Relaxed structures: TaNb10

Films of TaNb10 were cut with (001), (100) or (110) faces. Each has the bulk's composition, and bare surfaces. Indices refer to the conventional cell of the ordered crystal (C2/m). On the cubic axes of the simpler crystal in which Nb and Ta aren't told apart, (001) is of the type {510} and (100) is of the type {210}. The in-plane lattice was held at the bulk's, and all atoms relaxed.

The (001) surface of TaNb10 (C2/m), 14.1 Å film, relaxed in r2SCAN:
22
Lattice="3.292 0 0 -1.646 8.429 0 0 0 26.4232" pbc="T T F"
Nb 1.646 5.687 6.655
Nb 1.646 2.443 7.268
Nb 0 7.629 7.633
Nb 0 4.476 8.382
Nb 0 1.201 8.96
Ta 1.646 6.418 9.627
Nb 1.646 3.204 10.287
Nb 0 8.412 10.923
Nb 0 5.175 11.637
Nb 0 1.956 12.274
Nb 1.646 7.157 12.853
Nb 1.646 3.939 13.57
Nb 1.646 0.711 14.149
Nb 0 5.92 14.787
Nb 0 2.684 15.5
Nb 1.646 7.892 16.136
Ta 1.646 4.678 16.797
Nb 1.646 1.466 17.463
Nb 0 6.62 18.041
Nb 0 3.467 18.79
Nb 0 0.223 19.155
Nb 1.646 5.409 19.769

The (001) surface of TaNb10 (C2/m), 14.1 Å film, relaxed in PBEsol:
22
Lattice="3.2671 0 0 -1.6335 8.3576 0 0 0 26.4232" pbc="T T F"
Nb 1.634 5.648 6.71
Nb 1.634 2.437 7.321
Nb 0 7.571 7.689
Nb 0 4.443 8.434
Nb 0 1.199 9.004
Ta 1.634 6.372 9.663
Nb 1.634 3.183 10.318
Nb 0 8.348 10.95
Nb 0 5.138 11.653
Nb 0 1.942 12.278
Nb 1.634 7.099 12.868
Nb 1.634 3.903 13.555
Nb 1.634 0.702 14.146
Nb 0 5.863 14.77
Nb 0 2.654 15.473
Nb 1.634 7.819 16.105
Ta 1.634 4.629 16.76
Nb 1.634 1.446 17.419
Nb 0 6.559 17.989
Nb 0 3.431 18.734
Nb 0 0.207 19.102
Nb 1.634 5.354 19.713

The (100) surface of TaNb10 (C2/m), 16.2 Å film, relaxed in r2SCAN:
22
Lattice="3.292 0 0 0 7.4159 0 0 0 28.4062" pbc="T T F"
Nb 0 5.927 6.763
Nb 1.646 0.67 7.264
Nb 0 2.823 7.917
Nb 1.646 5.133 8.682
Nb 0 7.387 9.434
Ta 1.646 2.188 10.137
Nb 0 4.411 10.881
Nb 1.646 6.663 11.649
Nb 0 1.472 12.368
Nb 1.646 3.68 13.086
Nb 0 5.913 13.819
Nb 1.646 0.734 14.587
Nb 0 2.967 15.32
Nb 1.646 5.175 16.038
Nb 0 7.401 16.757
Nb 1.646 2.236 17.525
Ta 0 4.46 18.27
Nb 1.646 6.676 18.972
Nb 0 1.514 19.724
Nb 1.646 3.824 20.489
Nb 0 5.978 21.142
Nb 1.646 0.72 21.643

The (100) surface of TaNb10 (C2/m), 16.2 Å film, relaxed in PBEsol:
22
Lattice="3.2671 0 0 0 7.3184 0 0 0 28.4062" pbc="T T F"
Nb 0 5.872 6.806
Nb 1.634 0.683 7.306
Nb 0 2.814 7.958
Nb 1.634 5.087 8.724
Nb 0 7.307 9.467
Ta 1.634 2.174 10.166
Nb 0 4.366 10.902
Nb 1.634 6.582 11.669
Nb 0 1.457 12.382
Nb 1.634 3.636 13.101
Nb 0 5.836 13.826
Nb 1.634 0.724 14.58
Nb 0 2.924 15.305
Nb 1.634 5.104 16.024
Nb 0 7.297 16.738
Nb 1.634 2.194 17.504
Ta 0 4.386 18.241
Nb 1.634 6.571 18.939
Nb 0 1.473 19.682
Nb 1.634 3.747 20.448
Nb 0 5.877 21.101
Nb 1.634 0.688 21.6

The (110) surface of TaNb10 (C2/m), 9.6 Å film, relaxed in r2SCAN:
33
Lattice="7.4159 -0.0269 0 -2.2461 8.2895 0 0 0 22.3071" pbc="T T F"
Nb -0.108 7.643 6.693
Nb 4.478 6.162 6.978
Nb 1.442 4.918 7.245
Nb 5.874 3.278 7.514
Nb 2.863 1.823 7.705
Ta -0.007 0.485 7.972
Nb 2.193 7.357 8.181
Nb -0.785 5.948 8.57
Nb 3.666 4.451 8.786
Nb 0.714 3.043 9.057
Nb 5.171 1.575 9.36
Nb 2.236 0.153 9.686
Nb 4.406 6.99 9.959
Nb 1.457 5.568 10.248
Nb 5.908 4.109 10.506
Nb 2.925 2.698 10.82
Ta -0.005 1.299 11.154
Nb 2.236 8.164 11.487
Nb -0.747 6.752 11.801
Nb 3.703 5.294 12.059
Nb 0.755 3.871 12.348
Nb 5.17 2.419 12.621
Nb 2.236 0.997 12.947
Nb 4.447 7.818 13.25
Nb 1.495 6.41 13.521
Nb 5.946 4.913 13.737
Nb 2.967 3.504 14.126
Ta -0.002 2.114 14.336
Nb 4.543 0.748 14.602
Nb -0.714 7.584 14.793
Nb 3.719 5.944 15.062
Nb 0.682 4.699 15.329
Nb 5.269 3.218 15.614

The (110) surface of TaNb10 (C2/m), 9.6 Å film, relaxed in PBEsol:
33
Lattice="7.3184 -0.0077 0 -2.1954 8.2279 0 0 0 22.3071" pbc="T T F"
Nb -0.073 7.617 6.725
Nb 4.453 6.164 7.001
Nb 1.449 4.919 7.263
Nb 5.817 3.326 7.534
Nb 2.845 1.849 7.726
Ta -0.001 0.508 7.992
Nb 2.195 7.336 8.208
Nb -0.748 5.922 8.598
Nb 3.635 4.449 8.806
Nb 0.721 3.036 9.074
Nb 5.111 1.594 9.371
Nb 2.212 0.168 9.7
Nb 4.371 6.963 9.97
Nb 1.459 5.536 10.253
Nb 5.844 4.103 10.51
Nb 2.9 2.693 10.821
Ta -0.001 1.291 11.154
Nb 2.221 8.109 11.486
Nb -0.724 6.699 11.797
Nb 3.662 5.265 12.054
Nb 0.749 3.838 12.337
Nb 5.104 2.405 12.608
Nb 2.205 0.98 12.936
Nb 4.399 7.765 13.234
Nb 1.486 6.352 13.501
Nb 5.869 4.88 13.71
Nb 2.925 3.466 14.099
Ta -0.001 2.073 14.315
Nb 4.471 0.725 14.582
Nb -0.697 7.475 14.773
Nb 3.672 5.882 15.044
Nb 0.668 4.637 15.306
Nb 5.193 3.184 15.582
